Relaxed surfaces of Ti2Fe3Si (P63/mmc)

Miller indices refer to the conventional cell with roughly a = 4.8 Å, c = 7.7 Å. A slab's termination, or an adsorbate's site, needn't be the most stable one. Unless it was free, the lattice is the bulk crystal's, which may come from another functional.

A (0001) slab (24 Fe, 8 Si and 16 Ti atoms, net moment 32.6 μB), relaxed in r2SCAN:
48
Lattice="4.7852 0 0 0 8.2882 0 0 0 30.3182" pbc="T T F"
Si 0 8.283 7.373
Ti 2.393 1.197 7.963
Ti 0 5.66 8.01
Fe 0 1.429 9.273
Fe 1.184 3.461 9.257
Fe 3.601 3.461 9.257
Fe 2.393 5.533 9.307
Fe 1.217 7.575 9.322
Fe 3.568 7.575 9.322
Ti 2.393 1.382 10.758
Ti 0 5.523 10.781
Si 0 0.008 11.26
Si 2.393 4.144 11.265
Ti 2.393 6.909 11.75
Ti 0 2.765 11.753
Fe 1.224 0.707 13.21
Fe 3.561 0.707 13.21
Fe 2.393 2.733 13.21
Fe 1.17 4.853 13.217
Fe 3.615 4.853 13.217
Fe 0 6.876 13.215
Ti 0 2.763 14.671
Ti 2.393 6.909 14.667
Si 0 0.004 15.159
Si 2.393 4.14 15.159
Ti 2.393 1.381 15.647
Ti 0 5.524 15.651
Fe 0 1.411 17.108
Fe 1.169 3.438 17.108
Fe 3.617 3.438 17.108
Fe 2.393 5.556 17.103
Fe 1.223 7.58 17.101
Fe 3.562 7.58 17.101
Ti 2.393 1.379 18.565
Ti 0 5.523 18.569
Si 0 0 19.053
Si 2.393 4.136 19.058
Ti 2.393 6.909 19.537
Ti 0 2.762 19.56
Fe 2.393 2.715 21.045
Fe 1.176 4.857 20.996
Fe 3.609 4.857 20.996
Fe 0 6.899 21.011
Fe 1.209 0.683 21.061
Fe 3.577 0.683 21.061
Ti 2.393 6.772 22.308
Ti 0 2.947 22.355
Si 2.393 4.149 22.945

A (0001) slab with CO2H added as an adsorbate (1 C, 48 Fe, 1 H, 2 O, 16 Si and 32 Ti atoms, net moment 65.2 μB), relaxed in r2SCAN with the first 50 atoms held:
100
Lattice="4.7852 8.2882 0 -4.7852 8.2882 0 0 0 30.3182" pbc="T T F"
Si 0 8.283 6.123
Si 0 16.571 6.123
Ti -2.393 9.485 6.713
Ti 2.393 9.485 6.713
Ti 0 5.66 6.76
Ti 0 13.948 6.76
Fe 0 1.429 8.023
Fe -1.184 3.461 8.007
Fe 1.184 3.461 8.007
Fe 0 9.717 8.023
Fe -1.184 11.75 8.007
Fe 1.184 11.75 8.007
Fe -2.393 5.533 8.057
Fe 2.393 5.533 8.057
Fe -3.568 7.575 8.072
Fe -1.217 7.575 8.072
Fe 1.217 7.575 8.072
Fe 3.568 7.575 8.072
Ti 0 5.523 9.531
Ti -2.393 9.671 9.508
Ti 2.393 9.671 9.508
Ti 0 13.811 9.531
Si 0 0.008 10.01
Si -2.393 4.144 10.015
Si 2.393 4.144 10.015
Si 0 8.296 10.01
Ti 0 2.765 10.503
Ti -2.393 6.909 10.5
Ti 2.393 6.909 10.5
Ti 0 11.054 10.503
Fe -1.17 4.853 11.967
Fe 1.17 4.853 11.967
Fe 0 6.876 11.965
Fe -3.561 8.995 11.96
Fe -1.224 8.995 11.96
Fe 1.224 8.995 11.96
Fe 3.561 8.995 11.96
Fe -2.393 11.021 11.96
Fe 2.393 11.021 11.96
Fe -1.17 13.141 11.967
Fe 1.17 13.141 11.967
Fe 0 15.164 11.965
Ti 0 2.763 13.421
Ti -2.393 6.909 13.417
Ti 2.393 6.909 13.417
Ti 0 11.051 13.421
Si 0 0.004 13.909
Si 0 8.292 13.909
Si -2.393 12.428 13.909
Si 2.393 12.428 13.909
Ti 0 5.525 14.406
Ti -2.394 9.668 14.405
Ti 2.394 9.668 14.405
Ti 0 13.811 14.384
Fe 0 1.42 15.849
Fe -1.17 3.441 15.857
Fe 1.17 3.441 15.857
Fe -2.393 5.56 15.853
Fe 2.393 5.56 15.853
Fe -3.56 7.583 15.855
Fe -1.219 7.583 15.865
Fe 1.219 7.583 15.865
Fe 3.56 7.583 15.855
Fe 0 9.695 15.859
Fe -1.17 11.722 15.851
Fe 1.17 11.722 15.851
Ti 0 5.527 17.325
Ti -2.389 9.667 17.337
Ti 2.389 9.667 17.337
Ti 0 13.805 17.27
Si 0 0.081 17.786
Si -2.381 4.134 17.798
Si 2.381 4.134 17.798
Si 0 8.295 17.834
Ti 0 2.763 18.306
Ti -2.367 6.912 18.334
Ti 2.367 6.912 18.334
Ti 0 11.043 18.285
Fe 0 15.106 19.511
Fe -1.166 13.111 19.687
Fe 1.166 13.111 19.687
Fe -1.188 4.895 19.76
Fe 1.188 4.895 19.76
Fe -1.22 8.983 19.838
Fe 1.22 8.983 19.838
Fe -2.418 11.012 19.788
Fe 2.418 11.012 19.788
Fe 0 6.922 19.9
Fe -3.614 8.942 19.855
Fe 3.614 8.942 19.855
Ti 0 11.236 21.086
Ti 0 2.967 21.151
Ti -3.11 6.875 21.209
Ti 3.11 6.875 21.209
C 0 0.295 21.509
Si -2.428 4.224 21.658
Si 2.428 4.224 21.658
O 0 15.696 22.288
O 0 1.393 22.505
H 0 1.047 23.405

A (0001) slab with CO2H added as an adsorbate (1 C, 48 Fe, 1 H, 2 O, 16 Si and 32 Ti atoms, net moment 64.6 μB), relaxed in r2SCAN with the first 50 atoms held:
100
Lattice="4.7852 8.2882 0 -4.7852 8.2882 0 0 0 30.3182" pbc="T T F"
Si 0 8.283 6.123
Si 0 16.571 6.123
Ti -2.393 9.485 6.713
Ti 2.393 9.485 6.713
Ti 0 5.66 6.76
Ti 0 13.948 6.76
Fe 0 1.429 8.023
Fe -1.184 3.461 8.007
Fe 1.184 3.461 8.007
Fe 0 9.717 8.023
Fe -1.184 11.75 8.007
Fe 1.184 11.75 8.007
Fe -2.393 5.533 8.057
Fe 2.393 5.533 8.057
Fe -3.568 7.575 8.072
Fe -1.217 7.575 8.072
Fe 1.217 7.575 8.072
Fe 3.568 7.575 8.072
Ti 0 5.523 9.531
Ti -2.393 9.671 9.508
Ti 2.393 9.671 9.508
Ti 0 13.811 9.531
Si 0 0.008 10.01
Si -2.393 4.144 10.015
Si 2.393 4.144 10.015
Si 0 8.296 10.01
Ti 0 2.765 10.503
Ti -2.393 6.909 10.5
Ti 2.393 6.909 10.5
Ti 0 11.054 10.503
Fe -1.17 4.853 11.967
Fe 1.17 4.853 11.967
Fe 0 6.876 11.965
Fe -3.561 8.995 11.96
Fe -1.224 8.995 11.96
Fe 1.224 8.995 11.96
Fe 3.561 8.995 11.96
Fe -2.393 11.021 11.96
Fe 2.393 11.021 11.96
Fe -1.17 13.141 11.967
Fe 1.17 13.141 11.967
Fe 0 15.164 11.965
Ti 0 2.763 13.421
Ti -2.393 6.909 13.417
Ti 2.393 6.909 13.417
Ti 0 11.051 13.421
Si 0 0.004 13.909
Si 0 8.292 13.909
Si -2.393 12.428 13.909
Si 2.393 12.428 13.909
Ti 0 5.525 14.404
Ti -2.392 9.668 14.397
Ti 2.392 9.669 14.397
Ti 0 13.813 14.392
Fe 0 1.415 15.85
Fe -3.56 7.582 15.849
Fe 3.56 7.582 15.848
Fe -1.17 3.441 15.855
Fe 1.17 3.441 15.855
Fe -2.392 5.56 15.852
Fe 2.392 5.56 15.852
Fe -1.221 7.583 15.86
Fe 1.221 7.583 15.86
Fe 0 9.699 15.86
Fe -1.169 11.728 15.854
Fe 1.169 11.728 15.854
Ti 0 5.531 17.326
Ti -2.387 9.673 17.314
Ti 2.387 9.673 17.314
Ti 0 13.809 17.297
Si -0.001 0.011 17.779
Si -2.389 4.143 17.802
Si 2.389 4.143 17.802
Si 0 8.29 17.829
Ti 0 2.774 18.281
Ti -2.385 6.909 18.324
Ti 2.385 6.909 18.324
Ti 0 11.053 18.301
Fe -1.185 4.88 19.749
Fe 1.184 4.88 19.748
Fe -1.171 13.16 19.721
Fe 1.17 13.16 19.721
Fe 0 15.197 19.697
Fe -3.579 8.995 19.759
Fe -1.218 8.976 19.834
Fe 1.217 8.975 19.835
Fe 3.578 8.995 19.76
Fe -2.381 11.016 19.772
Fe 2.381 11.016 19.772
Fe 0 6.911 19.864
Ti -0.001 2.95 21.06
Ti 0 11.255 21.096
Ti -2.769 6.886 21.198
Ti 2.77 6.885 21.198
Si -2.401 4.177 21.655
Si 2.399 4.177 21.655
O -3.66 7.287 22.953
O 3.662 7.285 22.952
C 0.001 15.704 23.502
H 0 15.965 24.568

A (0001) slab (48 Fe, 16 Si and 32 Ti atoms, net moment 65.1 μB), relaxed in r2SCAN with the first 50 atoms held:
96
Lattice="4.7852 8.2882 0 -4.7852 8.2882 0 0 0 30.3182" pbc="T T F"
Si 0 8.283 6.123
Si 0 16.571 6.123
Ti -2.393 9.485 6.713
Ti 2.393 9.485 6.713
Ti 0 5.66 6.76
Ti 0 13.948 6.76
Fe 0 1.429 8.023
Fe -1.184 3.461 8.007
Fe 1.184 3.461 8.007
Fe 0 9.717 8.023
Fe -1.184 11.75 8.007
Fe 1.184 11.75 8.007
Fe -2.393 5.533 8.057
Fe 2.393 5.533 8.057
Fe -3.568 7.575 8.072
Fe -1.217 7.575 8.072
Fe 1.217 7.575 8.072
Fe 3.568 7.575 8.072
Ti 0 5.523 9.531
Ti -2.393 9.671 9.508
Ti 2.393 9.671 9.508
Ti 0 13.811 9.531
Si 0 0.008 10.01
Si -2.393 4.144 10.015
Si 2.393 4.144 10.015
Si 0 8.296 10.01
Ti 0 2.765 10.503
Ti -2.393 6.909 10.5
Ti 2.393 6.909 10.5
Ti 0 11.054 10.503
Fe -1.17 4.853 11.967
Fe 1.17 4.853 11.967
Fe 0 6.876 11.965
Fe -3.561 8.995 11.96
Fe -1.224 8.995 11.96
Fe 1.224 8.995 11.96
Fe 3.561 8.995 11.96
Fe -2.393 11.021 11.96
Fe 2.393 11.021 11.96
Fe -1.17 13.141 11.967
Fe 1.17 13.141 11.967
Fe 0 15.164 11.965
Ti 0 2.763 13.421
Ti -2.393 6.909 13.417
Ti 2.393 6.909 13.417
Ti 0 11.051 13.421
Si 0 0.004 13.909
Si 0 8.292 13.909
Si -2.393 12.428 13.909
Si 2.393 12.428 13.909
Ti 0 5.523 14.4
Ti -2.393 9.67 14.396
Ti 2.393 9.67 14.396
Ti 0 13.812 14.4
Fe 0 1.412 15.857
Fe -1.169 3.439 15.858
Fe 1.169 3.439 15.858
Fe -2.392 5.558 15.852
Fe 2.393 5.558 15.852
Fe -3.562 7.581 15.851
Fe -1.223 7.581 15.851
Fe 1.223 7.581 15.851
Fe 3.562 7.581 15.851
Fe 0 9.701 15.857
Fe -1.169 11.727 15.858
Fe 1.169 11.727 15.858
Ti 0 5.526 17.318
Ti -2.392 9.67 17.316
Ti 2.393 9.67 17.316
Ti 0 13.815 17.318
Si 0 0.004 17.804
Si 0 8.292 17.803
Si -2.392 12.429 17.807
Si 2.393 12.429 17.807
Ti 0 2.766 18.307
Ti -2.394 6.912 18.288
Ti 2.394 6.912 18.288
Ti 0 11.053 18.307
Fe -1.176 4.86 19.746
Fe 1.176 4.86 19.746
Fe -1.176 13.148 19.746
Fe 1.176 13.148 19.746
Fe 0 6.902 19.761
Fe -3.576 8.973 19.813
Fe -1.209 8.974 19.812
Fe 1.209 8.974 19.812
Fe 3.577 8.973 19.813
Fe -2.393 11.006 19.793
Fe 2.393 11.006 19.793
Fe 0 15.189 19.764
Ti 0 2.94 21.102
Ti -2.384 6.777 21.058
Ti 2.385 6.777 21.058
Ti 0 11.235 21.105
Si -2.393 4.149 21.694
Si 2.394 4.149 21.694
